Relaxed surfaces of Pt3In3Ge4 (Im-3m)

Miller indices refer to the conventional cell with roughly a = 9.1 Å. A slab's termination, or an adsorbate's site, needn't be the most stable one. Unless it was free, the lattice is the bulk crystal's, which may come from another functional.

A (111) slab (32 Ge, 24 In and 24 Pt atoms), relaxed in r2SCAN:
80
Lattice="12.9077 0 0 6.4539 11.1784 0 0 0 24.9157" pbc="T T F"
Ge 0 0 7.493
Ge 12.908 5.06 8.163
Ge 10.836 8.648 8.163
Ge 14.979 8.648 8.163
In 4.834 0.821 8.39
In 8.074 0.821 8.39
Pt 2.135 1.233 8.376
Pt 10.773 1.233 8.376
In 3.128 3.775 8.39
In 9.78 3.775 8.39
In 4.748 6.582 8.39
In 8.159 6.582 8.39
Pt 6.454 8.713 8.376
Ge 12.908 2.509 8.89
Ge 8.627 9.924 8.89
Ge 17.189 9.924 8.89
Pt 10.87 6.276 8.975
Pt 14.945 6.276 8.975
Pt 12.908 9.805 8.975
Ge 6.454 3.726 9.687
Ge 12.908 7.452 9.865
Ge 2.182 1.26 10.849
Ge 10.725 1.26 10.849
Ge 6.454 8.658 10.849
Pt 6.454 1.296 10.865
Pt 4.349 4.941 10.865
Pt 8.558 4.941 10.865
In 11.297 4.611 11.13
In 14.518 4.611 11.13
In 9.642 7.478 11.13
In 16.173 7.478 11.13
In 11.253 10.267 11.13
In 14.563 10.267 11.13
Pt 12.908 2.342 11.542
Ge 4.338 2.504 11.477
Ge 8.57 2.504 11.477
Ge 6.454 6.17 11.477
Pt 8.482 10.008 11.542
Pt 17.334 10.008 11.542
Ge 12.908 7.452 12.372
Ge 0 0 12.543
Ge 6.454 1.282 13.439
Ge 4.338 4.948 13.439
Ge 8.57 4.948 13.439
Pt 12.908 5.111 13.373
Pt 10.88 8.623 13.373
Pt 14.936 8.623 13.373
In 11.297 2.841 13.786
In 14.518 2.841 13.786
In 8.109 8.363 13.786
In 17.707 8.363 13.786
In 9.719 11.153 13.786
In 16.096 11.153 13.786
Pt 4.349 2.511 14.051
Pt 8.558 2.511 14.051
Pt 6.454 6.156 14.051
Ge 10.725 6.192 14.066
Ge 15.09 6.192 14.066
Ge 12.908 9.972 14.066
Ge 0 0 15.05
Ge 6.454 3.726 15.229
Pt 2.038 1.176 15.941
Pt 10.87 1.176 15.941
Pt 6.454 8.826 15.941
Ge 12.908 4.943 16.026
Ge 10.735 8.707 16.026
Ge 15.081 8.707 16.026
In 4.748 0.87 16.525
In 8.159 0.87 16.525
In 3.128 3.677 16.525
In 9.78 3.677 16.525
Pt 10.773 6.22 16.54
Pt 15.043 6.22 16.54
In 4.834 6.631 16.525
In 8.074 6.631 16.525
Pt 12.908 9.918 16.54
Ge 12.908 2.392 16.752
Ge 8.525 9.982 16.752
Ge 17.29 9.982 16.752
Ge 12.908 7.452 17.423

A (111) slab (32 Ge, 24 In and 24 Pt atoms), relaxed in r2SCAN with the first 32 atoms held:
80
Lattice="12.9077 0 0 6.4539 11.1784 0 0 0 24.0131" pbc="T T F"
In 11.294 4.658 10.238
In 14.521 4.658 10.238
In 9.681 7.452 10.238
In 16.135 7.452 10.238
In 11.294 10.247 10.238
In 14.521 10.247 10.238
Pt 12.908 2.374 10.599
Pt 8.51 9.991 10.599
Pt 17.306 9.991 10.599
Ge 4.288 2.475 10.671
Ge 8.62 2.475 10.671
Ge 6.454 6.227 10.671
Ge 12.908 7.452 11.537
Ge 0 0 11.573
Ge 6.454 1.225 12.44
Ge 4.288 4.977 12.44
Ge 8.62 4.977 12.44
Pt 12.908 5.078 12.511
Pt 10.852 8.639 12.511
Pt 14.964 8.639 12.511
In 3.227 0 12.873
In 9.681 0 12.873
In 1.613 2.795 12.873
In 11.294 2.795 12.873
In 4.84 8.384 12.873
In 8.067 8.384 12.873
Pt 4.398 2.539 13.234
Pt 8.51 2.539 13.234
Pt 6.454 6.1 13.234
Ge 10.742 6.202 13.306
Ge 15.074 6.202 13.306
Ge 12.908 9.954 13.306
Ge 12.908 4.937 7.422
Ge 10.729 8.71 7.422
Ge 15.086 8.71 7.422
In 4.887 0.835 7.453
In 8.021 0.835 7.453
Pt 2.254 1.301 7.509
Pt 10.654 1.301 7.509
In 3.166 3.815 7.453
In 9.742 3.815 7.453
In 4.733 6.529 7.453
In 8.175 6.529 7.453
Pt 6.454 8.576 7.509
Ge 12.908 2.284 7.895
Ge 8.432 10.036 7.895
Ge 17.383 10.036 7.895
Pt 10.884 6.284 8.083
Pt 14.932 6.284 8.083
Pt 12.908 9.789 8.083
Ge 6.454 3.726 8.821
Ge 12.908 7.452 8.98
Ge 2.167 1.251 9.933
Pt 6.454 1.318 9.949
Ge 10.741 1.251 9.933
Pt 4.368 4.93 9.949
Pt 8.539 4.93 9.949
Ge 6.454 8.676 9.933
Ge 0 0 14.127
Ge 6.454 3.726 14.077
Pt 2.054 1.186 15.034
Pt 10.854 1.186 15.034
Pt 6.454 8.807 15.034
Ge 12.908 4.944 15.196
Ge 10.735 8.706 15.196
Ge 15.08 8.706 15.196
In 4.816 0.984 15.737
In 8.091 0.984 15.737
In 3.26 3.679 15.737
In 9.648 3.679 15.737
Pt 10.76 6.212 15.727
Pt 15.055 6.212 15.727
In 4.898 6.516 15.737
In 8.01 6.516 15.737
Pt 12.908 9.932 15.727
Ge 12.908 2.374 15.84
Ge 8.51 9.991 15.84
Ge 17.305 9.991 15.84
Ge 6.454 3.726 16.531
Ge 12.908 7.452 16.6

A (211) slab (24 Ge, 18 In and 18 Pt atoms), relaxed in r2SCAN:
60
Lattice="7.9043 0 0 0 12.9077 0 0 0 25.5184" pbc="T T F"
In 0.796 9.775 7.145
Ge 2.947 0.021 7.341
In 3.971 4.793 8.072
In 4.025 8.191 8.059
Ge 6.057 2.128 8.399
Ge 0.726 6.459 8.42
Pt 3.599 2.086 8.519
Ge 6.103 10.833 8.484
Pt 3.592 10.885 8.542
Pt 6.055 6.481 8.683
In 1.008 1.768 9.172
Ge 7.003 4.319 9.594
Ge 7.024 8.615 9.617
Pt 6.872 0.025 9.666
Pt 1.692 4.388 9.726
Pt 1.704 8.656 9.717
Ge 4.364 0.047 9.764
In 1.277 11.465 9.898
Ge 2.599 6.504 10.772
In 3.907 3.219 10.944
In 3.965 9.682 10.948
Ge 5.179 6.441 11.006
In 6.682 1.689 11.803
In 6.58 11.278 11.84
Ge 3.428 0.022 12.115
Ge 0.899 4.305 12.134
Pt 6.216 4.413 12.117
Pt 6.246 8.48 12.11
Ge 0.879 8.652 12.129
Pt 0.903 12.859 12.341
Pt 1.731 6.503 13.177
Pt 4.324 2.041 13.402
Ge 1.736 2.149 13.384
Ge 7.112 6.432 13.403
Ge 1.756 10.71 13.39
Pt 4.293 10.882 13.409
In 3.857 4.765 13.715
In 3.959 8.084 13.679
Ge 5.36 0.012 14.512
In 6.632 3.235 14.574
In 6.574 9.68 14.57
Ge 0.036 12.857 14.746
In 1.357 7.897 15.62
Pt 0.943 2.066 15.792
Ge 6.176 6.407 15.755
Pt 0.931 10.706 15.802
Ge 3.537 2.135 15.925
Pt 3.668 6.429 15.852
Ge 3.515 10.747 15.901
In 1.626 4.686 16.346
Pt 4.484 12.881 16.835
Pt 6.941 4.367 16.999
Ge 4.436 8.529 17.034
Pt 6.947 8.476 16.976
Ge 4.482 4.326 17.119
Ge 1.909 12.902 17.099
In 6.568 1.661 17.446
In 6.514 11.17 17.459
Ge 7.592 6.433 18.177
In 1.839 9.586 18.373

A (110) slab (16 Ge, 12 In and 12 Pt atoms), relaxed in r2SCAN:
40
Lattice="7.9043 0 0 -2.6348 7.4523 0 0 0 27.2477" pbc="T T F"
In 3.952 0 7.367
Ge 1.699 2.596 8.215
Ge 3.571 4.857 8.215
Pt 4.264 2.412 8.495
Pt 1.006 5.04 8.495
In 6.732 1.15 8.636
In -1.463 6.302 8.636
Ge -0.007 3.725 10.378
Ge 5.277 3.727 10.378
Ge 3.432 1.186 10.471
Pt 0.924 1.336 10.473
Pt 4.346 6.116 10.473
Ge 1.837 6.267 10.471
In 6.556 0.948 11.975
In -1.287 6.505 11.975
Pt 4.314 2.543 12.482
Pt 0.956 4.91 12.482
Ge 1.746 2.482 12.593
Ge 3.523 4.97 12.593
In 3.952 0 13.65
In -1.317 3.726 13.598
Ge 0.888 1.244 14.654
Ge 4.381 6.209 14.654
Pt 6.225 1.184 14.765
Pt -0.956 6.269 14.765
In 3.983 2.778 15.273
In 1.287 4.674 15.273
Pt 1.711 2.39 16.775
Ge -0.798 2.541 16.776
Ge 6.067 4.912 16.776
Pt 3.558 5.062 16.775
Ge 2.642 0.001 16.87
Ge 2.628 7.451 16.87
In 3.807 2.576 18.612
In 1.463 4.876 18.612
Pt 6.275 1.314 18.753
Pt -1.006 6.138 18.753
Ge 0.936 1.13 19.032
Ge 4.333 6.322 19.032
In -1.317 3.726 19.88

A (321) slab (40 Ge, 30 In and 30 Pt atoms), relaxed in r2SCAN:
100
Lattice="7.9043 0 0 -2.6348 19.7169 0 0 0 26.5705" pbc="T T F"
In 4.056 19.009 7.23
Ge 5.588 4.156 7.348
Ge 0.914 17.296 7.371
Pt -1.615 17.461 7.587
In 3.519 7.313 7.697
Ge 0.808 1.98 7.951
In 1.34 12.313 7.967
Ge -0.87 15.09 7.953
Pt 6.254 1.93 8.163
Pt 1.651 14.99 8.279
In 4.137 13.918 8.708
Ge 0.847 6.051 8.823
Ge -0.776 19.391 8.836
Pt 6.23 5.971 8.892
In 6.675 8.675 8.858
Pt 1.776 19.222 8.925
In 3.7 2.18 8.957
Pt 1.599 3.772 9.632
Ge 3.469 10.279 9.551
In -1.495 11.912 9.594
Ge 2.638 16.904 9.578
Ge 7.011 3.727 9.728
Pt 0.76 10.353 9.748
Ge 5.237 16.893 9.711
In 3.902 5.198 10.119
In 6.607 0.358 10.309
Ge 1.725 8.04 10.376
Pt 4.318 7.954 10.527
Pt -1.7 14.659 10.484
Ge 0.819 14.484 10.555
Pt -1.656 18.68 11.23
Ge 1.758 12.163 11.25
Ge 0.901 18.803 11.264
In 1.398 1.728 11.437
Pt 4.279 12.063 11.377
In 6.603 6.703 11.491
Ge 6.082 3.279 12.037
Ge 5.254 9.81 12.004
In 3.9 14.736 12.023
Pt 1.698 16.458 11.964
In 1.312 4.97 12.079
Ge -0.065 9.849 12.094
Ge -0.863 16.43 12.119
Pt 3.542 3.317 12.205
In -1.332 12.988 12.665
In 3.963 17.952 12.671
Ge 4.382 0.98 12.788
Pt 6.97 1.032 12.942
Ge 3.505 7.474 12.886
Pt 0.971 7.648 12.873
Pt 0.934 11.643 13.628
Pt 6.933 5.028 13.698
Ge 4.399 5.201 13.684
Ge 3.523 11.696 13.783
In 1.306 14.44 13.899
In -1.303 19.404 13.906
Pt 4.363 9.358 14.366
Ge 0.065 2.826 14.476
In 6.592 7.705 14.492
Ge 1.823 9.396 14.533
Ge -1.772 15.962 14.452
In 1.37 17.656 14.547
Ge 2.65 2.865 14.566
Pt 3.572 15.934 14.606
In 1.301 5.972 15.08
In -1.398 10.947 15.133
Pt 3.625 0.612 15.193
Ge 6.147 0.512 15.321
Ge 4.369 13.59 15.307
Pt -0.979 13.712 15.341
Pt 3.587 4.721 16.044
Ge 4.45 17.908 16.016
Pt -0.935 17.733 16.087
Ge 6.18 4.635 16.194
In 1.297 12.317 16.262
In 4.003 7.477 16.451
Pt 7.144 2.322 16.822
Ge 0.893 8.949 16.842
Pt 6.306 8.904 16.939
Ge 0.033 15.499 16.86
In 1.495 0.763 16.977
Ge 4.435 2.396 17.019
Ge 2.632 15.488 16.992
In 4.204 10.495 17.613
Pt 3.494 13.17 17.646
In 1.229 4 17.712
Ge -0.847 6.624 17.748
Pt 1.674 6.704 17.678
Ge 6.046 13.001 17.735
In 1.132 18.474 17.863
Pt 3.618 17.402 18.292
Pt 1.65 10.745 18.407
In 6.565 0.362 18.604
Ge -0.808 10.696 18.619
Ge -1.765 17.302 18.617
In 4.385 5.362 18.874
Pt -1.02 14.931 18.984
Ge 2.316 8.519 19.223
Ge 4.355 15.096 19.2
In 1.213 13.383 19.341
